Relaxed surfaces of GdGe7Te19SbBi8 (Cm)

Miller indices refer to the conventional cell with roughly a = 15.1 Å, b = 8.6 Å, c = 17.4 Å, beta = 90.3°. A slab's termination, or an adsorbate's site, needn't be the most stable one. Unless it was free, the lattice is the bulk crystal's, which may come from another functional.

A (001) slab (8 Bi, 1 Gd, 7 Ge, 1 Sb and 19 Te atoms, net moment 7 μB), relaxed in r2SCAN+rVV10 with the first 12 atoms held:
36
Lattice="8.6364 0 0 -4.3182 7.584 0 0 0 29.8788" pbc="T T F"
Ge -2.26 4.089 13.135
Ge 2.26 4.089 13.135
Ge 4.318 0.287 13.206
Gd 4.318 7.526 13.271
Te 0 2.514 15.001
Te 4.318 2.497 14.954
Te -2.136 6.259 14.999
Te 2.136 6.259 14.999
Ge 2.111 1.46 16.58
Ge 6.525 1.46 16.58
Ge 4.318 5.275 16.636
Ge 0 5.051 16.928
Te 4.318 0.001 7.701
Te 0 0.051 7.746
Te -2.145 3.853 7.714
Te 2.145 3.853 7.714
Bi 0 2.68 9.446
Bi 4.318 2.672 9.411
Bi -2.156 6.445 9.453
Bi 2.156 6.445 9.453
Sb 4.318 5.012 11.489
Te 2.206 1.287 11.556
Te 6.431 1.287 11.556
Te 0 5.048 11.587
Te 2.165 3.718 18.34
Te 6.471 3.718 18.34
Te 4.318 7.52 18.328
Te 0 7.487 18.375
Bi 0 2.543 20.44
Bi -2.155 6.323 20.402
Bi 2.155 6.323 20.402
Bi 4.318 2.485 20.54
Te 2.142 1.163 22.18
Te 6.494 1.163 22.18
Te 0 4.975 22.152
Te 4.318 4.964 22.169

A (010) slab (24 Bi, 3 Gd, 21 Ge, 3 Sb and 57 Te atoms, net moment 21 μB), relaxed in r2SCAN+rVV10 with the first 54 atoms held:
108
Lattice="15.168 0 0 -0.1361 17.4472 0 0 0 28.3803" pbc="T T F"
Ge 11.537 15.623 11.931
Te 6.259 0.041 12.008
Ge 1.46 1.621 11.983
Te 3.717 3.385 12.038
Te 11.301 3.385 12.024
Bi 6.337 5.438 12.026
Bi 13.921 5.438 12.036
Te 1.171 7.23 12.012
Te 3.729 10.195 12.017
Te 11.313 10.195 12.046
Bi 6.323 11.946 12.028
Bi 13.907 11.946 12.035
Te 8.736 14.046 11.983
Te 13.843 0.041 12.054
Ge 9.044 1.621 12.079
Te 8.755 7.23 12.05
Te 1.152 14.046 12.08
Ge 3.953 15.623 12.132
Te 10.098 0.042 14.19
Ge 5.275 1.677 14.19
Ge 12.635 1.97 14.19
Te 7.519 3.372 14.19
Te 15.071 3.425 14.19
Bi 10.139 5.472 14.19
Bi 2.498 5.585 14.19
Te 4.975 7.226 14.19
Te 12.568 7.197 14.19
Te 7.51 10.228 14.19
Te 15.046 10.178 14.19
Bi 2.551 11.902 14.19
Bi 10.146 11.94 14.19
Sb 4.88 13.972 14.19
Te 12.5 14.072 14.19
Ge 0.15 15.694 14.19
Gd 7.39 15.76 14.19
Te 2.361 17.442 14.19
Ge 3.953 15.623 16.249
Te 13.843 0.041 16.326
Ge 9.044 1.621 16.302
Te 3.717 3.385 16.342
Bi 13.921 5.438 16.344
Te 8.755 7.23 16.33
Te 11.313 10.195 16.335
Bi 13.907 11.946 16.346
Te 1.152 14.046 16.301
Te 6.259 0.041 16.372
Ge 1.46 1.621 16.397
Te 11.301 3.385 16.357
Bi 6.337 5.438 16.354
Te 1.171 7.23 16.368
Te 3.729 10.195 16.364
Bi 6.323 11.946 16.353
Te 8.736 14.046 16.398
Ge 11.537 15.623 16.45
Te 3.609 10.38 7.616
Te 3.643 3.396 7.726
Te 8.867 7.195 7.685
Te 13.659 17.41 7.732
Te 8.799 14.043 7.758
Bi 6.46 5.613 7.9
Bi 6.047 12.004 8.009
Ge 1.359 1.72 8.113
Ge 11.3 15.747 8.204
Ge 4.928 2.123 9.747
Te 7.397 3.509 9.698
Ge 7.747 15.509 9.738
Te -0.012 3.336 9.84
Te 14.993 10.321 9.814
Bi 2.379 11.715 9.837
Te 4.983 14.077 9.804
Te 10.104 0.053 9.887
Ge 12.834 1.419 9.851
Bi 10.198 5.773 9.862
Te 4.957 7.177 9.898
Te 12.673 7.188 9.866
Te 7.454 10.235 9.863
Sb 12.503 13.985 9.895
Gd 14.922 15.831 9.939
Te 2.384 17.427 9.909
Bi 2.541 5.231 9.981
Bi 10.061 12.204 9.989
Bi 2.541 5.231 18.4
Bi 10.061 12.204 18.391
Gd 14.922 15.831 18.441
Te 10.104 0.053 18.494
Ge 12.834 1.419 18.529
Te -0.012 3.336 18.54
Bi 10.198 5.773 18.519
Te 4.957 7.177 18.482
Te 12.673 7.188 18.515
Te 7.454 10.235 18.518
Bi 2.379 11.715 18.543
Sb 12.503 13.985 18.485
Te 2.384 17.427 18.472
Ge 4.928 2.123 18.634
Te 14.993 10.321 18.567
Te 4.983 14.077 18.576
Ge 7.747 15.509 18.642
Te 7.397 3.509 18.682
Ge 11.3 15.747 20.177
Ge 1.359 1.72 20.267
Bi 6.047 12.004 20.371
Bi 6.46 5.613 20.481
Te 8.799 14.043 20.622
Te 13.659 17.41 20.648
Te 3.643 3.396 20.654
Te 8.867 7.195 20.695
Te 3.609 10.38 20.765

A (11-2) slab (16 Bi, 2 Gd, 14 Ge, 2 Sb and 38 Te atoms, net moment 14 μB), relaxed in r2SCAN+rVV10 with the first 32 atoms held:
72
Lattice="8.7272 0 0 0.0623 22.9716 0 0 0 25.8155" pbc="T T F"
Bi 4.488 12.369 10.696
Bi 0.168 12.27 10.806
Te 2.233 9.893 11.126
Ge 0.116 8.004 11.157
Te 6.612 9.874 11.165
Ge 4.678 7.777 11.428
Te 2.223 5.72 11.456
Te 6.639 5.723 11.458
Gd 4.404 3.582 11.616
Sb 2.223 1.416 11.836
Te 6.666 1.466 11.78
Ge 0.398 3.536 11.772
Bi 0.261 22.066 12.307
Bi 4.609 22.091 12.269
Te 2.36 19.92 12.425
Te 6.665 19.896 12.424
Te 0.14 16.842 13.39
Te 4.512 16.834 13.432
Bi 2.401 14.743 13.641
Bi 6.753 14.717 13.663
Te 0.124 12.304 14.023
Te 4.482 12.306 14.006
Te 0.109 8.135 14.276
Te 4.487 8.123 14.332
Ge 2.494 10.272 14.341
Ge 6.901 10.295 14.282
Te 0.117 3.945 14.634
Ge 2.566 6.084 14.639
Te 4.481 3.962 14.694
Ge 6.889 6.09 14.755
Bi 2.406 1.564 15.124
Bi 6.798 1.568 15.137
Te 4.439 11.907 7.787
Te 0.069 11.935 7.85
Bi 2.353 9.672 8.206
Bi 6.749 9.796 8.199
Te 0.069 7.476 8.412
Te 4.433 7.454 8.495
Te 4.472 3.307 8.646
Ge 2.564 5.345 8.743
Ge 6.724 5.149 8.787
Te 0.035 3.298 8.972
Ge 2.368 0.838 9.143
Ge 6.903 1.028 9.079
Te 4.499 22.046 9.125
Te 0.176 22.053 9.091
Te 0.135 17.419 9.445
Te 4.485 17.4 9.434
Bi 2.365 19.392 9.51
Bi 6.692 19.361 9.523
Te 2.26 14.414 10.581
Te 6.666 14.399 10.584
Te 0.221 22.44 15.359
Te 4.59 22.463 15.351
Bi 0.137 17.424 16.316
Bi 4.541 17.406 16.355
Te 2.304 19.365 16.398
Te 6.671 19.384 16.388
Ge 4.547 12.992 16.726
Ge 0.372 12.775 16.753
Te 2.312 14.736 16.813
Te 6.651 14.759 16.799
Ge 4.878 8.419 17.063
Te 2.31 10.574 17.082
Te 6.662 10.553 17.071
Gd 0.109 8.466 17.179
Te 2.374 6.406 17.451
Sb 6.663 6.366 17.535
Bi 0.298 4.076 17.617
Bi 4.653 4.057 17.749
Te 2.307 1.958 18.132
Te 6.705 1.955 18.089

A (101) slab (16 Bi, 2 Gd, 14 Ge, 2 Sb and 38 Te atoms, net moment 14 μB), relaxed in r2SCAN+rVV10 with the first 26 atoms held:
72
Lattice="8.6364 0 0 0 23.2082 0 0 0 28.6676" pbc="T T F"
Bi 4.318 10.654 12.332
Bi 0 10.777 12.3
Te 2.14 8.543 12.419
Te 6.496 8.543 12.419
Te 4.318 5.474 13.391
Te 0 5.468 13.461
Bi 2.163 3.394 13.701
Bi 6.474 3.394 13.701
Sb 0 0.919 13.952
Te 4.318 0.867 14.045
Te 0 19.857 14.346
Ge 2.059 22.274 14.344
Ge 6.578 22.274 14.344
Te 4.318 19.833 14.391
Te 4.318 15.629 14.647
Ge 2.207 17.951 14.639
Ge 6.43 17.951 14.639
Te 0 15.569 14.658
Bi 2.154 13.296 15.122
Bi 6.482 13.296 15.122
Te 0 11.082 15.264
Te 4.318 11.054 15.276
Te 2.145 8 16.297
Te 6.492 8 16.297
Bi 4.318 5.941 16.537
Bi 0 5.919 16.571
Te 0 0.238 7.723
Te 4.318 0.32 7.826
Sb 4.318 18.893 8.157
Bi 2.199 21.491 8.289
Bi 6.437 21.491 8.289
Te 0 18.915 8.464
Ge 2.204 17.29 8.975
Ge 6.432 17.29 8.975
Te 2.175 3.027 10.566
Te 6.462 3.027 10.566
Bi 0 1.01 10.848
Bi 4.318 0.953 10.902
Te 2.132 21.652 11.229
Te 6.505 21.652 11.229
Gd 4.318 19.432 11.251
Ge 0 19.39 11.525
Te 2.082 17.42 11.726
Te 6.554 17.42 11.726
Te 2.187 13.228 11.864
Te 6.449 13.228 11.864
Ge 0 15.001 11.975
Ge 4.318 15.044 11.973
Te 2.211 3.321 16.835
Te 6.426 3.321 16.835
Gd 0 1.203 17.072
Ge 4.318 1.527 17.118
Te 2.173 22.199 17.232
Te 6.464 22.199 17.232
Te 2.158 17.97 17.607
Te 6.478 17.97 17.607
Ge 0 20.277 17.645
Ge 4.318 20.001 17.7
Bi 0 15.44 18.096
Bi 4.318 15.49 18.09
Te 2.166 13.365 18.16
Te 6.471 13.365 18.16
Te 4.318 1.554 19.861
Ge 2.161 22.962 19.941
Ge 6.475 22.962 19.941
Te 0 1.547 20.059
Te 0 20.489 20.372
Te 4.318 20.466 20.414
Bi 2.154 18.222 20.553
Bi 6.482 18.222 20.553
Te 0 15.978 20.967
Te 4.318 15.984 20.966
